Relaxed surfaces of Ba2CoB6O12 (R-3)

Miller indices refer to the conventional cell with roughly a = 7.1 Å, c = 16.7 Å. A slab's termination, or an adsorbate's site, needn't be the most stable one. Unless it was free, the lattice is the bulk crystal's, which may come from another functional.

A (01-15) slab with CO added as an adsorbate (18 B, 6 Ba, 1 C, 3 Co and 37 O atoms, net moment 9 μB), relaxed in r2SCAN+U with the first 21 atoms held:
65
Lattice="7.0935 0 0 3.5395 11.5995 0 0 0 23.9852" pbc="T T F"
O 5.224 10.437 6.92
O 7.885 5.035 6.952
O 7.505 11.117 7.116
B 6.121 11.337 7.205
B 7.47 6.236 7.304
O 6.121 6.615 7.433
O 6.249 0.183 7.488
B 4.952 0.422 7.455
O 2.242 1.025 7.75
O 8.422 7.228 7.67
Ba 3.463 5.514 7.75
O 4.519 1.729 7.862
Co 3.625 10.033 7.975
Ba 7.179 2.754 8.077
B 5.714 7.796 8.105
B 3.179 1.981 8.153
O 4.419 8.01 8.313
B 8.096 8.389 8.39
O 6.731 8.583 8.644
O 2.747 3.09 8.76
O 8.996 9.207 8.921
O 5.216 4.325 9.536
O 4.359 10.55 9.865
O 7.465 4.896 9.995
B 6.086 5.165 10.069
B 0.377 0.097 10.343
O 2.66 5.575 10.281
B 8.453 5.783 10.429
O 6.116 0.416 10.487
Ba 7.062 10.71 10.503
O 1.295 1.093 10.714
Co 3.514 3.697 10.724
O 5.73 6.339 10.739
O 8.01 6.965 11.032
Ba 3.502 8.288 10.989
B 5.662 1.611 11.052
O 4.36 1.821 11.18
B 6.661 7.297 11.179
B 0.932 2.259 11.388
O 6.643 2.514 11.471
O 6.236 8.433 11.702
O 1.799 3.103 11.919
O 8.654 9.767 12.565
O 4.285 4.296 12.684
O 3.807 10.442 12.815
B 9.538 10.611 13.082
O 6.106 11.069 13.096
B 3.837 5.39 13.306
B 4.816 11.25 13.338
Ba 6.92 4.616 13.399
O 2.501 5.591 13.64
Co 6.929 9.007 13.562
Ba 3.528 1.907 13.715
O 4.753 6.371 13.689
O 5.657 0.158 13.819
O 0.856 0.81 14.041
O 7.823 7.081 14.046
B 9.125 6.882 14.061
B 6.596 1.163 14.184
B 4.391 7.632 14.269
O 3.002 7.812 14.4
O 6.165 2.354 14.546
O 5.265 8.562 14.538
C 7.688 9.533 15.502
O 7.954 9.492 16.595

A (01-15) slab with CO added as an adsorbate (18 B, 6 Ba, 1 C, 3 Co and 37 O atoms, net moment 9 μB), relaxed in r2SCAN+U with the first 21 atoms held:
65
Lattice="7.0935 0 0 3.5395 11.5995 0 0 0 23.9852" pbc="T T F"
O 5.224 10.437 6.92
O 7.885 5.035 6.952
O 7.505 11.117 7.116
B 6.121 11.337 7.205
B 7.47 6.236 7.304
O 6.121 6.615 7.433
O 6.249 0.183 7.488
B 4.952 0.422 7.455
O 2.242 1.025 7.75
O 8.422 7.228 7.67
Ba 3.463 5.514 7.75
O 4.519 1.729 7.862
Co 3.625 10.033 7.975
Ba 7.179 2.754 8.077
B 5.714 7.796 8.105
B 3.179 1.981 8.153
O 4.419 8.01 8.313
B 8.096 8.389 8.39
O 6.731 8.583 8.644
O 2.747 3.09 8.76
O 8.996 9.207 8.921
O 5.215 4.299 9.534
O 4.361 10.557 9.868
O 7.462 4.879 10.003
B 6.08 5.141 10.069
O 2.652 5.577 10.273
B 0.385 0.098 10.363
B 8.444 5.784 10.415
O 6.124 0.426 10.495
Ba 7.069 10.704 10.509
Co 3.513 3.705 10.742
O 5.714 6.314 10.734
O 1.308 1.079 10.766
O 7.99 6.976 10.988
Ba 3.489 8.294 10.985
B 5.671 1.62 11.067
B 6.636 7.3 11.129
O 4.37 1.831 11.197
B 0.943 2.256 11.419
O 6.654 2.518 11.49
O 6.197 8.438 11.625
O 1.809 3.105 11.945
O 8.659 9.793 12.579
O 4.286 4.318 12.706
O 3.829 10.415 12.851
B 9.56 10.613 13.107
O 6.142 10.985 13.176
B 3.85 5.422 13.32
Ba 6.94 4.647 13.401
B 4.848 11.201 13.389
Co 6.938 8.964 13.518
O 2.504 5.69 13.566
Ba 3.552 1.887 13.727
O 5.696 0.177 13.825
O 4.786 6.358 13.774
B 9.164 6.979 14.026
O 7.865 7.214 14.012
O 0.904 0.783 14.062
B 6.65 1.164 14.199
B 4.442 7.653 14.302
O 3.058 7.871 14.396
O 6.24 2.364 14.564
O 5.337 8.558 14.572
C 4.011 2.912 16.777
O 4.45 3.167 17.78

A (01-15) slab with CO added as an adsorbate (18 B, 6 Ba, 1 C, 3 Co and 37 O atoms, net moment 7 μB), relaxed in r2SCAN+U with the first 21 atoms held:
65
Lattice="7.0935 0 0 3.5395 11.5995 0 0 0 23.9852" pbc="T T F"
O 5.224 10.437 6.92
O 7.885 5.035 6.952
O 7.505 11.117 7.116
B 6.121 11.337 7.205
B 7.47 6.236 7.304
O 6.121 6.615 7.433
O 6.249 0.183 7.488
B 4.952 0.422 7.455
O 2.242 1.025 7.75
O 8.422 7.228 7.67
Ba 3.463 5.514 7.75
O 4.519 1.729 7.862
Co 3.625 10.033 7.975
Ba 7.179 2.754 8.077
B 5.714 7.796 8.105
B 3.179 1.981 8.153
O 4.419 8.01 8.313
B 8.096 8.389 8.39
O 6.731 8.583 8.644
O 2.747 3.09 8.76
O 8.996 9.207 8.921
O 5.22 4.354 9.535
O 4.358 10.541 9.864
O 7.469 4.905 10.009
B 6.092 5.189 10.075
B 0.371 0.093 10.325
O 2.668 5.573 10.286
B 8.463 5.784 10.444
O 6.109 0.395 10.494
Ba 7.048 10.71 10.494
O 1.283 1.107 10.656
Co 3.523 3.688 10.714
O 5.746 6.374 10.735
B 5.655 1.596 11.047
Ba 3.508 8.281 10.988
O 8.031 6.961 11.065
O 4.353 1.805 11.169
B 6.686 7.299 11.223
B 0.925 2.255 11.361
O 6.636 2.502 11.462
O 6.267 8.424 11.781
O 1.795 3.091 11.9
O 4.33 4.254 12.647
O 8.598 9.72 12.6
O 3.741 10.448 12.779
O 6.038 11.128 12.989
B 9.484 10.585 13.102
B 3.89 5.343 13.279
B 4.757 11.269 13.281
Ba 6.96 4.566 13.419
Co 6.976 9.018 13.549
O 2.565 5.529 13.649
O 4.816 6.33 13.635
Ba 3.493 1.904 13.71
O 5.599 0.116 13.851
O 0.796 0.8 14.028
B 2.084 6.83 14.033
O 7.876 7.011 14.044
B 6.536 1.136 14.195
B 4.446 7.604 14.153
O 3.061 7.784 14.296
O 5.298 8.574 14.368
O 6.101 2.324 14.56
C 7.49 9.533 15.199
O 7.728 9.796 16.276

A (01-15) slab with CO added as an adsorbate (18 B, 6 Ba, 1 C, 3 Co and 37 O atoms, net moment 9 μB), relaxed in r2SCAN+U with the first 21 atoms held:
65
Lattice="7.0935 0 0 3.5395 11.5995 0 0 0 23.9852" pbc="T T F"
O 5.224 10.437 6.92
O 7.885 5.035 6.952
O 7.505 11.117 7.116
B 6.121 11.337 7.205
B 7.47 6.236 7.304
O 6.121 6.615 7.433
O 6.249 0.183 7.488
B 4.952 0.422 7.455
O 2.242 1.025 7.75
O 8.422 7.228 7.67
Ba 3.463 5.514 7.75
O 4.519 1.729 7.862
Co 3.625 10.033 7.975
Ba 7.179 2.754 8.077
B 5.714 7.796 8.105
B 3.179 1.981 8.153
O 4.419 8.01 8.313
B 8.096 8.389 8.39
O 6.731 8.583 8.644
O 2.747 3.09 8.76
O 8.996 9.207 8.921
O 5.215 4.323 9.539
O 4.367 10.549 9.863
O 7.465 4.899 9.994
B 6.085 5.164 10.074
O 2.658 5.578 10.282
B 0.39 0.092 10.351
B 8.45 5.791 10.425
O 6.129 0.419 10.482
Ba 7.073 10.683 10.509
Co 3.515 3.7 10.725
O 1.312 1.074 10.751
O 5.727 6.328 10.756
B 5.674 1.613 11.048
O 8.006 6.973 11.023
Ba 3.515 8.284 10.984
O 4.373 1.823 11.181
B 6.652 7.306 11.183
B 0.945 2.252 11.4
O 6.657 2.516 11.464
O 6.223 8.435 11.701
O 1.81 3.1 11.928
O 8.674 9.8 12.546
O 4.281 4.293 12.697
O 3.841 10.428 12.829
B 9.571 10.622 13.074
O 6.147 11.013 13.161
B 3.841 5.392 13.312
Ba 6.932 4.629 13.375
B 4.852 11.221 13.364
O 2.5 5.626 13.613
Co 7 9.038 13.646
Ba 3.558 1.898 13.711
O 4.768 6.353 13.72
O 5.698 0.175 13.803
O 0.902 0.799 14.041
B 9.148 6.925 14.017
O 7.847 7.149 13.997
B 6.644 1.171 14.173
B 4.42 7.635 14.257
O 3.031 7.847 14.343
O 6.222 2.366 14.53
O 5.307 8.539 14.55
C 7.768 9.487 15.512
O 8.055 9.452 16.603

A (01-15) slab with H2O added as an adsorbate (18 B, 6 Ba, 3 Co, 2 H and 37 O atoms, net moment 9 μB), relaxed in r2SCAN+U with the first 21 atoms held:
66
Lattice="7.0935 0 0 3.5395 11.5995 0 0 0 23.9852" pbc="T T F"
O 5.224 10.437 6.92
O 7.885 5.035 6.952
O 7.505 11.117 7.116
B 6.121 11.337 7.205
B 7.47 6.236 7.304
O 6.121 6.615 7.433
O 6.249 0.183 7.488
B 4.952 0.422 7.455
O 2.242 1.025 7.75
O 8.422 7.228 7.67
Ba 3.463 5.514 7.75
O 4.519 1.729 7.862
Co 3.625 10.033 7.975
Ba 7.179 2.754 8.077
B 5.714 7.796 8.105
B 3.179 1.981 8.153
O 4.419 8.01 8.313
B 8.096 8.389 8.39
O 6.731 8.583 8.644
O 2.747 3.09 8.76
O 8.996 9.207 8.921
O 5.221 4.32 9.518
O 4.402 10.517 9.873
O 7.47 4.905 9.971
B 6.089 5.158 10.054
O 2.662 5.588 10.264
B 0.433 0.06 10.372
B 8.456 5.794 10.405
O 6.172 0.376 10.514
Ba 7.085 10.687 10.555
O 1.361 1.043 10.746
Co 3.528 3.686 10.703
O 5.725 6.313 10.754
B 5.714 1.587 11.033
O 8.002 6.97 11.015
Ba 3.504 8.301 10.979
O 4.412 1.804 11.154
B 6.651 7.283 11.174
B 0.989 2.225 11.377
O 6.699 2.511 11.394
O 6.209 8.399 11.723
O 1.843 3.101 11.88
O 8.743 9.762 12.53
O 4.289 4.291 12.652
O 3.904 10.286 13.01
B 9.657 10.563 13.103
Ba 6.981 4.562 13.308
B 3.856 5.356 13.301
O 6.217 10.868 13.348
O 2.52 5.675 13.544
Co 7.04 9.01 13.517
Ba 3.557 1.774 13.674
O 5.757 0.157 13.771
O 0.937 0.904 13.849
O 4.815 6.25 13.833
B 4.9 11.051 13.813
B 6.696 1.206 14.047
O 7.927 7.254 14.015
B 9.2 6.944 14.055
O 6.21 2.39 14.404
B 4.459 7.455 14.425
O 3.126 7.767 14.543
O 5.438 8.288 14.824
H 5.091 9.224 15.139
O 4.817 10.598 15.27
H 3.937 10.728 15.634

A (01-15) slab with H2O added as an adsorbate (18 B, 6 Ba, 3 Co, 2 H and 37 O atoms, net moment 9 μB), relaxed in r2SCAN+U with the first 21 atoms held:
66
Lattice="7.0935 0 0 3.5395 11.5995 0 0 0 23.9852" pbc="T T F"
O 5.224 10.437 6.92
O 7.885 5.035 6.952
O 7.505 11.117 7.116
B 6.121 11.337 7.205
B 7.47 6.236 7.304
O 6.121 6.615 7.433
O 6.249 0.183 7.488
B 4.952 0.422 7.455
O 2.242 1.025 7.75
O 8.422 7.228 7.67
Ba 3.463 5.514 7.75
O 4.519 1.729 7.862
Co 3.625 10.033 7.975
Ba 7.179 2.754 8.077
B 5.714 7.796 8.105
B 3.179 1.981 8.153
O 4.419 8.01 8.313
B 8.096 8.389 8.39
O 6.731 8.583 8.644
O 2.747 3.09 8.76
O 8.996 9.207 8.921
O 5.229 4.334 9.504
O 4.373 10.537 9.866
O 7.472 4.904 9.988
B 6.092 5.181 10.041
B 0.392 0.087 10.334
O 2.661 5.584 10.315
O 6.132 0.408 10.466
B 8.454 5.748 10.507
Ba 7.082 10.719 10.468
O 1.31 1.083 10.708
Co 3.544 3.68 10.693
O 5.736 6.383 10.654
B 5.671 1.598 11.041
Ba 3.519 8.272 11.001
O 4.367 1.796 11.162
B 6.658 7.276 11.218
O 7.998 6.85 11.255
B 0.942 2.254 11.372
O 6.653 2.498 11.464
O 6.254 8.438 11.694
O 1.808 3.109 11.888
O 8.64 9.809 12.526
O 4.389 4.255 12.569
O 3.791 10.486 12.821
B 9.509 10.659 13.046
O 6.076 11.126 13.14
B 3.933 5.272 13.296
B 4.773 11.318 13.344
Ba 6.996 4.544 13.483
O 4.77 6.36 13.539
Co 6.744 9.218 13.547
Ba 3.512 1.985 13.736
O 5.618 0.2 13.779
O 2.69 5.241 13.924
O 0.81 0.881 14.014
B 6.541 1.2 14.173
B 4.392 7.493 14.335
O 5.174 8.523 14.473
O 6.099 2.371 14.575
B 2.195 6.38 14.641
O 3.089 7.426 14.844
O 8.022 6.389 14.992
O 7.847 8.948 15.237
H 8.808 9.04 15.176
H 7.76 7.947 15.336

A (01-15) slab with H2O added as an adsorbate (18 B, 6 Ba, 3 Co, 2 H and 37 O atoms, net moment 9 μB), relaxed in r2SCAN+U with the first 21 atoms held:
66
Lattice="7.0935 0 0 3.5395 11.5995 0 0 0 23.9852" pbc="T T F"
O 5.224 10.437 6.92
O 7.885 5.035 6.952
O 7.505 11.117 7.116
B 6.121 11.337 7.205
B 7.47 6.236 7.304
O 6.121 6.615 7.433
O 6.249 0.183 7.488
B 4.952 0.422 7.455
O 2.242 1.025 7.75
O 8.422 7.228 7.67
Ba 3.463 5.514 7.75
O 4.519 1.729 7.862
Co 3.625 10.033 7.975
Ba 7.179 2.754 8.077
B 5.714 7.796 8.105
B 3.179 1.981 8.153
O 4.419 8.01 8.313
B 8.096 8.389 8.39
O 6.731 8.583 8.644
O 2.747 3.09 8.76
O 8.996 9.207 8.921
O 5.218 4.283 9.55
O 4.352 10.575 9.865
O 7.463 4.862 10.021
B 6.082 5.134 10.075
O 2.655 5.564 10.272
B 0.377 0.117 10.358
B 8.449 5.771 10.418
O 6.119 0.449 10.499
Ba 7.067 10.728 10.501
O 5.717 6.325 10.705
O 1.301 1.102 10.753
Co 3.521 3.697 10.755
O 7.995 6.966 10.987
Ba 3.497 8.286 10.966
B 5.668 1.625 11.112
B 6.641 7.302 11.114
O 4.367 1.839 11.234
B 0.943 2.258 11.446
O 6.655 2.498 11.582
O 6.209 8.44 11.616
O 1.818 3.106 11.959
O 8.673 9.788 12.553
O 4.334 4.329 12.733
O 3.842 10.398 12.829
B 9.573 10.605 13.08
O 6.161 10.988 13.135
B 3.904 5.461 13.297
Ba 7.036 4.706 13.409
B 4.868 11.171 13.369
O 2.558 5.775 13.462
Co 6.968 8.975 13.499
O 5.704 0.169 13.802
Ba 3.516 1.941 13.799
O 4.837 6.394 13.766
B 9.218 7.027 13.995
O 7.915 7.249 14.009
O 0.92 0.723 14.084
B 6.672 1.094 14.237
B 4.491 7.685 14.3
O 3.108 7.905 14.403
O 5.384 8.59 14.582
O 6.311 2.278 14.718
H 7.677 2.805 15.349
O 1.459 3.315 15.456
H 1.494 3.625 16.365

A (01-15) slab (18 B, 6 Ba, 3 Co and 36 O atoms, net moment 9 μB), relaxed in r2SCAN+U with the first 21 atoms held:
63
Lattice="7.0935 0 0 3.5395 11.5995 0 0 0 23.9852" pbc="T T F"
O 5.224 10.437 6.92
O 7.885 5.035 6.952
O 7.505 11.117 7.116
B 6.121 11.337 7.205
B 7.47 6.236 7.304
O 6.121 6.615 7.433
O 6.249 0.183 7.488
B 4.952 0.422 7.455
O 2.242 1.025 7.75
O 8.422 7.228 7.67
Ba 3.463 5.514 7.75
O 4.519 1.729 7.862
Co 3.625 10.033 7.975
Ba 7.179 2.754 8.077
B 5.714 7.796 8.105
B 3.179 1.981 8.153
O 4.419 8.01 8.313
B 8.096 8.389 8.39
O 6.731 8.583 8.644
O 2.747 3.09 8.76
O 8.996 9.207 8.921
O 5.218 4.301 9.536
O 4.365 10.56 9.866
O 7.467 4.883 9.996
B 6.085 5.147 10.064
O 2.658 5.574 10.281
B 0.392 0.102 10.36
B 8.45 5.781 10.419
O 6.132 0.432 10.494
Ba 7.074 10.71 10.504
Co 3.52 3.703 10.739
O 5.721 6.324 10.719
O 1.315 1.083 10.762
O 7.998 6.969 11.001
Ba 3.498 8.293 10.986
B 5.681 1.625 11.067
B 6.644 7.302 11.129
O 4.379 1.834 11.2
B 0.952 2.261 11.416
O 6.664 2.526 11.484
O 6.21 8.442 11.626
O 1.819 3.107 11.944
O 8.67 9.797 12.576
O 4.294 4.321 12.714
O 3.842 10.418 12.85
B 9.572 10.618 13.1
O 6.154 11 13.163
B 3.864 5.43 13.321
Ba 6.957 4.657 13.397
B 4.86 11.211 13.378
Co 6.955 8.97 13.516
O 2.524 5.678 13.621
Ba 3.57 1.895 13.729
O 4.799 6.392 13.716
O 5.707 0.187 13.808
O 0.915 0.795 14.047
B 9.184 6.981 14.039
O 7.885 7.219 14.007
B 6.66 1.178 14.176
B 4.459 7.671 14.282
O 3.075 7.883 14.386
O 6.248 2.379 14.528
O 5.355 8.571 14.571

A (01-15) slab with H added as an adsorbate (18 B, 6 Ba, 3 Co, 1 H and 36 O atoms, net moment 8 μB), relaxed in r2SCAN+U with the first 21 atoms held:
64
Lattice="7.0935 0 0 3.5395 11.5995 0 0 0 23.9852" pbc="T T F"
O 5.224 10.437 6.92
O 7.885 5.035 6.952
O 7.505 11.117 7.116
B 6.121 11.337 7.205
B 7.47 6.236 7.304
O 6.121 6.615 7.433
O 6.249 0.183 7.488
B 4.952 0.422 7.455
O 2.242 1.025 7.75
O 8.422 7.228 7.67
Ba 3.463 5.514 7.75
O 4.519 1.729 7.862
Co 3.625 10.033 7.975
Ba 7.179 2.754 8.077
B 5.714 7.796 8.105
B 3.179 1.981 8.153
O 4.419 8.01 8.313
B 8.096 8.389 8.39
O 6.731 8.583 8.644
O 2.747 3.09 8.76
O 8.996 9.207 8.921
O 5.223 4.292 9.504
O 4.361 10.553 9.877
O 7.461 4.884 9.998
B 6.076 5.145 10.05
B 0.385 0.108 10.331
O 2.644 5.583 10.32
O 6.126 0.418 10.506
B 8.433 5.756 10.493
Ba 7.074 10.677 10.546
O 1.305 1.121 10.664
Co 3.528 3.689 10.694
O 5.697 6.319 10.686
Ba 3.49 8.302 10.999
B 5.674 1.616 11.064
O 4.374 1.833 11.186
O 7.963 6.868 11.212
B 6.608 7.273 11.18
B 0.953 2.263 11.371
O 6.664 2.51 11.49
O 6.171 8.432 11.604
O 1.819 3.109 11.912
O 4.372 4.301 12.63
O 8.676 9.765 12.628
O 3.828 10.415 12.963
O 6.093 11.206 13.053
B 9.54 10.611 13.154
B 3.996 5.359 13.329
Ba 7.02 4.525 13.386
B 4.81 11.319 13.359
Co 6.771 9.207 13.538
Ba 3.541 1.933 13.729
O 4.934 6.321 13.701
O 5.65 0.195 13.838
O 2.689 5.532 13.821
O 0.838 0.886 14.041
B 6.574 1.204 14.193
B 4.687 7.481 14.51
O 6.14 2.399 14.557
B 2.376 6.676 14.56
O 8.15 6.678 14.93
O 3.306 7.614 14.855
O 5.64 8.287 14.87
H 7.716 7.514 15.175

A (01-15) slab with H added as an adsorbate (18 B, 6 Ba, 3 Co, 1 H and 36 O atoms, net moment 8 μB), relaxed in r2SCAN+U with the first 21 atoms held:
64
Lattice="7.0935 0 0 3.5395 11.5995 0 0 0 23.9852" pbc="T T F"
O 5.224 10.437 6.92
O 7.885 5.035 6.952
O 7.505 11.117 7.116
B 6.121 11.337 7.205
B 7.47 6.236 7.304
O 6.121 6.615 7.433
O 6.249 0.183 7.488
B 4.952 0.422 7.455
O 2.242 1.025 7.75
O 8.422 7.228 7.67
Ba 3.463 5.514 7.75
O 4.519 1.729 7.862
Co 3.625 10.033 7.975
Ba 7.179 2.754 8.077
B 5.714 7.796 8.105
B 3.179 1.981 8.153
O 4.419 8.01 8.313
B 8.096 8.389 8.39
O 6.731 8.583 8.644
O 2.747 3.09 8.76
O 8.996 9.207 8.921
O 5.209 4.308 9.537
O 4.373 10.564 9.876
O 7.46 4.903 9.975
B 6.077 5.142 10.081
O 2.645 5.591 10.279
B 0.406 0.115 10.352
O 6.148 0.471 10.441
B 8.437 5.791 10.434
Ba 7.11 10.665 10.572
Co 3.5 3.71 10.723
O 1.331 1.073 10.803
O 5.71 6.277 10.805
B 5.69 1.645 11.038
Ba 3.524 8.279 10.965
O 7.98 6.948 11.074
O 4.391 1.858 11.187
B 6.622 7.283 11.197
B 0.963 2.266 11.422
O 6.675 2.542 11.468
O 6.167 8.419 11.666
O 1.822 3.124 11.944
O 8.911 9.831 12.429
O 4.214 4.362 12.718
O 4.026 10.355 13.03
B 9.747 10.632 13.062
Ba 6.926 4.654 13.343
O 6.298 11.06 13.282
B 3.758 5.425 13.364
Co 7.169 9.116 13.436
B 5 11.24 13.472
O 2.42 5.738 13.601
O 5.83 0.233 13.692
Ba 3.644 1.908 13.728
O 4.703 6.312 13.921
O 1.012 0.85 14.069
B 6.749 1.214 14.137
B 9.069 6.963 14.218
O 7.772 7.191 14.28
O 6.308 2.404 14.503
B 4.325 7.443 14.645
O 2.999 7.783 14.707
H 6.173 7.799 15.128
O 5.278 8.168 15.273
